Relaxed surfaces of TaNiAs2 (Pnma)

Miller indices refer to the conventional cell with roughly a = 5.6 Å, b = 3.5 Å, c = 12.5 Å. A slab's termination, or an adsorbate's site, needn't be the most stable one. Unless it was free, the lattice is the bulk crystal's, which may come from another functional.

A (001) slab (8 As, 4 Ni and 4 Ta atoms), relaxed in RPBE:
16
Lattice="3.5422 0 0 0 5.7145 0 0 0 26.618" pbc="T T F"
As 0.886 3.967 7.449
Ni 2.657 5.403 8.271
Ta 2.657 2.859 9.216
As 0.886 0.871 9.314
As 0.886 3.727 10.932
Ta 2.657 5.697 11.134
Ni 2.657 2.736 12.226
As 0.886 1.104 12.851
As 2.657 4.611 13.767
Ni 0.886 2.979 14.392
Ta 0.886 0.017 15.484
As 2.657 1.987 15.686
As 2.657 4.844 17.304
Ta 0.886 2.855 17.402
Ni 0.886 0.312 18.347
As 2.657 1.747 19.169

A (001) slab with H added as an adsorbate (16 As, 1 H, 8 Ni and 8 Ta atoms), relaxed in RPBE with the first 24 atoms held:
33
Lattice="3.5422 5.7145 0 -3.5422 5.7145 0 0 0 26.618" pbc="T T F"
As 0.886 3.967 6.199
As 0.886 9.682 6.199
Ni -0.886 5.403 7.021
Ni 2.657 5.403 7.021
Ta -0.886 2.859 7.966
Ta -0.886 8.574 7.966
As -2.657 6.585 8.064
As 0.886 6.585 8.064
As 0.886 3.727 9.682
As 0.886 9.442 9.682
Ta -0.886 5.697 9.884
Ta 2.657 5.697 9.884
Ni -0.886 2.736 10.976
Ni -0.886 8.45 10.976
As -2.657 6.818 11.601
As 0.886 6.818 11.601
As -0.886 4.611 12.517
As 2.657 4.611 12.517
Ni 0.886 2.979 13.142
Ni 0.886 8.693 13.142
Ta -2.657 5.732 14.234
Ta 0.886 5.732 14.234
As -0.886 1.987 14.436
As -0.886 7.702 14.436
As -0.773 4.852 16.047
As 2.544 4.852 16.047
Ta 0.886 2.764 16.178
Ta 0.886 8.694 16.204
Ni -2.657 5.75 17.096
Ni 0.886 6.202 17.101
H 0.886 9.753 17.79
As -0.764 1.667 17.949
As -1.008 7.382 17.949

A (001) slab with H added as an adsorbate (16 As, 1 H, 8 Ni and 8 Ta atoms), relaxed in RPBE with the first 24 atoms held:
33
Lattice="3.5422 5.7145 0 -3.5422 5.7145 0 0 0 26.618" pbc="T T F"
As 0.886 3.967 6.199
As 0.886 9.682 6.199
Ni -0.886 5.403 7.021
Ni 2.657 5.403 7.021
Ta -0.886 2.859 7.966
Ta -0.886 8.574 7.966
As -2.657 6.585 8.064
As 0.886 6.585 8.064
As 0.886 3.727 9.682
As 0.886 9.442 9.682
Ta -0.886 5.697 9.884
Ta 2.657 5.697 9.884
Ni -0.886 2.736 10.976
Ni -0.886 8.45 10.976
As -2.657 6.818 11.601
As 0.886 6.818 11.601
As -0.886 4.611 12.517
As 2.657 4.611 12.517
Ni 0.886 2.979 13.142
Ni 0.886 8.693 13.142
Ta -2.657 5.732 14.234
Ta 0.886 5.732 14.234
As -0.886 1.987 14.436
As -0.886 7.702 14.436
As -0.886 4.871 16.036
Ta 0.858 2.897 16.118
As 2.657 4.88 16.061
Ta 0.913 8.611 16.118
Ni -2.669 6.068 17.118
Ni 0.898 6.067 17.118
As -0.885 7.498 17.846
As -0.886 1.859 17.957
H -0.885 7.945 19.311

A (001) slab with OH added as an adsorbate (16 As, 1 H, 8 Ni, 1 O and 8 Ta atoms), relaxed in RPBE with the first 24 atoms held:
34
Lattice="3.5422 5.7145 0 -3.5422 5.7145 0 0 0 26.618" pbc="T T F"
As 0.886 3.967 6.199
As 0.886 9.682 6.199
Ni -0.886 5.403 7.021
Ni 2.657 5.403 7.021
Ta -0.886 2.859 7.966
Ta -0.886 8.574 7.966
As -2.657 6.585 8.064
As 0.886 6.585 8.064
As 0.886 3.727 9.682
As 0.886 9.442 9.682
Ta -0.886 5.697 9.884
Ta 2.657 5.697 9.884
Ni -0.886 2.736 10.976
Ni -0.886 8.45 10.976
As -2.657 6.818 11.601
As 0.886 6.818 11.601
As -0.886 4.611 12.517
As 2.657 4.611 12.517
Ni 0.886 2.979 13.142
Ni 0.886 8.693 13.142
Ta -2.657 5.732 14.234
Ta 0.886 5.732 14.234
As -0.886 1.987 14.436
As -0.886 7.702 14.436
As -0.756 4.817 16.016
As 2.53 4.83 16.021
Ta 0.884 2.727 16.208
Ta 0.871 8.649 16.267
Ni -2.649 5.727 17.052
Ni 0.887 6.165 17.121
As -0.719 1.562 17.984
As -1.048 7.276 17.977
O 0.962 9.614 18.137
H 0.212 9.48 18.748
